Relaxed structures from a DFT study of these cases:
- the reaction Pb(OCH3)* + F* → Pb vacancy + PbF(OCH3)(g) at a top Pb atom (originally bonded to 7 F) on β-PbF2(111)
- the reaction Pb* + F* + CH3OH(g) → Pb(OCH3)* + HF(g) at a top Pb atom (originally bonded to 7 F) on β-PbF2(111)
- the etch reaction PbF2(s) + CH3OH(g) → PbF(OCH3)(g) + HF(g) of bulk PbF2 (Fm-3m)
- the reaction Pb* + F* + Si(CH3)3(OCH3)(g) → Pb(OCH3)* + SiF(CH3)3(g) at a top Pb atom (originally bonded to 7 F) on β-PbF2(111)
- the reaction Pb* + 2 F* + Si(CH3)3(OCH3)(g) → Pb vacancy + PbF(OCH3)(g) + SiF(CH3)3(g) at a top Pb atom (originally bonded to 7 F) on β-PbF2(111)
- a top Pb atom (originally bonded to 7 F) carrying 1 OCH3 (the surface has 1 F fewer) on β-PbF2(111)
- the reaction Pb* + 2 F* + CH3OH(g) → Pb vacancy + PbF(OCH3)(g) + HF(g) at a top Pb atom (originally bonded to 7 F) on β-PbF2(111)
- the reaction Pb* + 2 F* → Pb vacancy + PbF2(g) at a top Pb atom (originally bonded to 7 F) on β-PbF2(111)

They can include metastable forms and reference structures, such as a clean host or a free molecule. Learned potentials proposed many of the starting structures, and made any amorphous part.

A slab (52 F and 26 Pb atoms), relaxed in r2SCAN+rVV10 with the first 18 atoms held:
78
Lattice="12.4969 0 0 6.2484 10.8226 0 0 0 27.5" pbc="T T F"
F 4.166 0.001 6.001
F 8.331 0.001 6
F 12.496 0.004 6
F 2.083 3.609 6.001
F 6.249 3.609 6
F 10.413 3.61 6.001
F 4.167 7.217 6
F 8.331 7.219 6
F 12.497 7.216 6.001
Pb 4.162 2.405 6.655
Pb 8.329 2.406 6.654
Pb 12.493 2.402 6.655
Pb 6.244 6.012 6.654
Pb 10.411 6.012 6.655
Pb 14.575 6.012 6.655
Pb 8.329 9.618 6.656
Pb 12.495 9.621 6.655
Pb 16.66 9.619 6.654
F 2.106 1.198 7.514
F 6.217 1.193 7.542
F 10.431 8.482 7.5
F 10.41 1.214 7.616
F 8.328 4.796 7.607
F 12.496 4.812 7.567
F 6.203 8.397 7.582
F 4.165 4.802 7.656
F 14.624 8.387 7.657
F 12.618 2.335 9.05
F 4.15 2.365 9.046
F 10.39 6.252 9.044
F 8.309 9.616 9.025
F 8.203 2.31 9.074
F 6.221 5.972 9.085
F 14.614 5.975 9.071
F 12.568 9.627 9.051
F 16.644 9.657 9.098
F 10.403 3.664 9.641
Pb 2.057 1.177 9.926
Pb 10.436 8.488 9.911
Pb 6.266 1.183 9.964
Pb 10.41 1.331 9.998
Pb 4.151 4.824 9.98
Pb 12.451 4.798 10.002
Pb 6.135 8.367 10.043
Pb 8.4 4.817 10.075
Pb 14.685 8.407 10.077
F 4.161 7.15 10.521
F 12.369 7.272 10.822
F 8.353 0.099 10.95
F 2.162 3.437 10.878
F 6.177 3.459 10.888
F 8.48 7.436 10.939
F 6.292 10.781 10.996
F 4.085 0.126 11.101
F 8.667 3.138 11.925
F 12.182 3.246 11.937
F 10.489 5.704 12.162
F 13.898 5.647 12.267
F 7.226 5.502 12.45
F 16.559 9.53 12.361
F 6.427 1.03 12.642
F 1.906 1.119 12.619
F 6.543 8.3 12.587
F 10.569 8.625 12.587
F 13.608 8.807 12.603
F 10.449 1.313 12.705
F 4.111 2.631 13.11
Pb 12.279 7.026 13.066
Pb 6.62 3.332 13.193
Pb 14.225 3.393 13.178
Pb 8.482 7.302 13.189
Pb 14.8 10.72 13.232
Pb 4.019 0.214 13.327
Pb 6.117 10.54 13.262
Pb 10.436 3.384 13.567
F 8.395 9.652 13.925
F 8.469 2.319 14.449
F 12.392 2.306 14.424

A molecule (1 C, 1 F, 3 H, 1 O and 1 Pb atoms), relaxed in r2SCAN+rVV10:
7
pbc="F F F"
Pb -1.657 1.496 -0.52
F -1.959 0.522 1.269
O 0.129 0.534 -0.94
C 0.738 -0.439 -0.112
H 0.165 -0.635 0.799
H 0.844 -1.377 -0.667
H 1.74 -0.101 0.172

A molecule (1 C, 1 F, 3 H, 1 O and 1 Pb atoms), relaxed in r2SCAN+rVV10:
7
pbc="F F F"
Pb -1.884 -0.848 -0.068
F -2.916 0.091 -1.56
O -0.183 0.303 -0.406
C 0.992 0.141 0.353
H 1.246 1.079 0.858
H 0.917 -0.64 1.126
H 1.829 -0.125 -0.302

A molecule (2 F and 1 Pb atoms), relaxed in r2SCAN+rVV10:
3
pbc="F F F"
Pb -0.727 0.527 -0.203
F 0.401 0.323 1.484
F 0.325 -0.849 -1.281

A slab (52 F and 26 Pb atoms), relaxed in r2SCAN+rVV10 with the first 18 atoms held:
78
Lattice="12.4969 0 0 6.2484 10.8226 0 0 0 27.5" pbc="T T F"
F 4.166 0.001 6.001
F 8.331 0.001 6
F 12.496 0.004 6
F 2.083 3.609 6.001
F 6.249 3.609 6
F 10.413 3.61 6.001
F 4.167 7.217 6
F 8.331 7.219 6
F 12.497 7.216 6.001
Pb 4.162 2.405 6.655
Pb 8.329 2.406 6.654
Pb 12.493 2.402 6.655
Pb 6.244 6.012 6.654
Pb 10.411 6.012 6.655
Pb 14.575 6.012 6.655
Pb 8.329 9.618 6.656
Pb 12.495 9.621 6.655
Pb 16.66 9.619 6.654
F 6.247 1.202 7.545
F 12.487 4.807 7.545
F 2.077 1.206 7.559
F 10.413 1.218 7.555
F 4.166 4.823 7.552
F 8.343 4.804 7.556
F 6.246 8.419 7.55
F 10.412 8.415 7.559
F 14.591 8.413 7.554
F 4.169 2.365 9.083
F 8.301 2.391 9.094
F 12.499 2.384 9.105
F 6.31 5.983 9.127
F 10.395 6.028 9.105
F 14.528 5.984 9.126
F 8.382 9.649 9.106
F 12.467 9.645 9.083
F 16.668 9.69 9.128
Pb 2.092 1.212 9.992
Pb 6.231 1.194 9.96
Pb 10.411 1.2 10.032
Pb 8.326 4.811 10.031
Pb 12.494 4.809 10.013
Pb 6.217 8.402 10.048
Pb 10.425 8.422 9.993
Pb 4.156 4.862 10.055
Pb 14.618 8.386 10.056
F 4.173 7.221 10.537
F 12.486 0.072 10.939
F 14.541 3.615 10.921
F 8.391 7.175 10.941
F 12.482 7.176 10.924
F 4.191 0.018 10.978
F 8.289 0.055 10.976
F 6.272 3.544 10.977
F 10.394 3.6 11.008
F 6.5 8.565 12.441
F 2.008 1.038 12.533
F 10.412 1.114 12.539
F 4.172 4.636 12.468
F 12.509 4.815 12.498
F 8.235 4.865 12.54
F 10.236 8.442 12.534
F 14.432 8.516 12.473
F 6.326 1.249 12.565
Pb 0.115 0.034 13.346
Pb 8.217 0.011 13.343
Pb 6.201 3.511 13.342
Pb 8.421 7.297 13.344
Pb 10.424 3.608 13.382
Pb 14.617 3.734 13.397
Pb 12.622 7.186 13.397
Pb 10.375 10.804 13.43
F 12.501 2.391 13.943
F 10.401 6.026 13.933
F 8.281 2.381 13.987
F 4.242 2.338 14.071
F 12.477 9.727 14.075
F 14.335 5.873 14.224
F 8.363 9.647 14.223

A slab (52 F and 26 Pb atoms), relaxed in r2SCAN+rVV10 with the first 18 atoms held:
78
Lattice="12.4969 0 0 6.2484 10.8226 0 0 0 27.5" pbc="T T F"
F 4.166 0.001 6.001
F 8.331 0.001 6
F 12.496 0.004 6
F 2.083 3.609 6.001
F 6.249 3.609 6
F 10.413 3.61 6.001
F 4.167 7.217 6
F 8.331 7.219 6
F 12.497 7.216 6.001
Pb 4.162 2.405 6.655
Pb 8.329 2.406 6.654
Pb 12.493 2.402 6.655
Pb 6.244 6.012 6.654
Pb 10.411 6.012 6.655
Pb 14.575 6.012 6.655
Pb 8.329 9.618 6.656
Pb 12.495 9.621 6.655
Pb 16.66 9.619 6.654
F 6.246 1.198 7.532
F 6.243 8.424 7.546
F 10.406 8.408 7.546
F 2.072 1.207 7.558
F 10.425 1.219 7.638
F 4.163 4.828 7.564
F 8.341 4.812 7.555
F 12.49 4.802 7.558
F 14.601 8.413 7.551
F 4.174 2.419 9.055
F 8.272 2.408 9.101
F 12.503 2.398 9.147
F 6.256 5.962 9.077
F 10.406 6.014 9.086
F 14.568 5.959 9.089
F 12.449 9.643 9.059
F 8.41 9.656 9.095
F 16.662 9.692 9.149
Pb 6.238 1.187 9.94
Pb 2.093 1.208 9.993
Pb 8.305 4.794 10.003
Pb 12.5 4.793 10.01
Pb 4.16 4.867 9.984
Pb 6.193 8.401 10.016
Pb 10.42 8.413 9.981
Pb 14.658 8.385 10.034
Pb 10.455 1.182 10.233
F 4.178 7.199 10.554
F 6.384 10.786 10.788
F 10.379 3.88 10.95
F 8.393 7.169 10.942
F 14.346 10.739 10.907
F 6.228 3.566 10.991
F 14.597 3.671 11.004
F 12.481 7.16 10.986
F 10.429 10.799 10.976
F 16.661 10.366 12.17
F 11.819 2.038 12.304
F 8.81 2.115 12.421
F 6.526 8.595 12.426
F 2.033 1.009 12.526
F 10.247 8.438 12.523
F 14.462 8.487 12.478
F 6.215 1.226 12.588
F 4.226 4.485 12.558
F 12.459 4.772 12.567
F 8.298 4.851 12.588
Pb 10.366 3.711 13.229
Pb 6.302 10.74 13.201
Pb 14.543 10.689 13.2
Pb 6.166 3.41 13.27
Pb 2.185 3.69 13.341
Pb 8.435 7.3 13.346
Pb 12.652 7.162 13.378
Pb 10.369 10.752 13.417
F 10.408 6.09 13.922
F 14.546 5.849 13.954
F 12.452 9.617 13.95
F 4.232 2.378 14.137
F 8.388 9.566 14.227

A slab (52 F and 26 Pb atoms), relaxed in r2SCAN+rVV10 with the first 18 atoms held:
78
Lattice="12.4969 0 0 6.2484 10.8226 0 0 0 27.5" pbc="T T F"
F 4.166 0.001 6.001
F 8.331 0.001 6
F 12.496 0.004 6
F 2.083 3.609 6.001
F 6.249 3.609 6
F 10.413 3.61 6.001
F 4.167 7.217 6
F 8.331 7.219 6
F 12.497 7.216 6.001
Pb 4.162 2.405 6.655
Pb 8.329 2.406 6.654
Pb 12.493 2.402 6.655
Pb 6.244 6.012 6.654
Pb 10.411 6.012 6.655
Pb 14.575 6.012 6.655
Pb 8.329 9.618 6.656
Pb 12.495 9.621 6.655
Pb 16.66 9.619 6.654
F 4.166 4.823 7.548
F 8.344 4.813 7.532
F 2.072 1.215 7.623
F 6.251 1.197 7.556
F 10.427 1.217 7.555
F 12.49 4.797 7.574
F 6.239 8.419 7.563
F 10.405 8.412 7.556
F 14.585 8.412 7.554
F 4.176 2.343 9.1
F 8.32 2.44 9.069
F 6.34 5.971 9.085
F 10.407 6 9.07
F 14.502 5.997 9.106
F 12.451 9.625 9.075
F 8.378 9.67 9.076
F 16.614 9.681 9.096
F 12.503 2.413 9.15
Pb 6.22 1.214 9.993
Pb 10.415 1.198 10.026
Pb 8.352 4.806 9.96
Pb 12.498 4.805 10.012
Pb 4.202 4.865 10.029
Pb 6.234 8.386 10.023
Pb 10.364 8.431 9.975
Pb 14.61 8.399 10.019
Pb 2.109 1.193 10.126
F 16.666 7.236 10.441
F 18.54 10.744 10.844
F 14.589 3.771 10.882
F 10.638 10.7 10.88
F 8.328 0.005 10.968
F 6.299 3.663 10.968
F 8.332 7.1 11.004
F 12.391 7.2 11
F 10.437 3.638 11.054
F 8.327 10.272 11.964
F 3.645 2.08 12.269
F 13.33 1.946 12.545
F 8.327 4.55 12.526
F 4.16 4.853 12.493
F 6.273 8.366 12.521
F 14.355 8.503 12.489
F 6.354 1.059 12.569
F 10.327 1.191 12.565
F 12.828 4.906 12.597
F 10.518 8.462 12.581
Pb 2.253 3.655 13.163
Pb 6.437 10.576 13.215
Pb 10.276 3.525 13.349
Pb 6.268 3.686 13.337
Pb 12.419 7.284 13.328
Pb 10.329 10.699 13.277
Pb 14.434 10.785 13.336
Pb 8.239 7.236 13.413
F 10.383 5.944 13.688
F 8.293 2.434 14.087
F 12.423 9.642 14.116
F 6.65 5.736 14.235
F 8.274 9.616 14.447
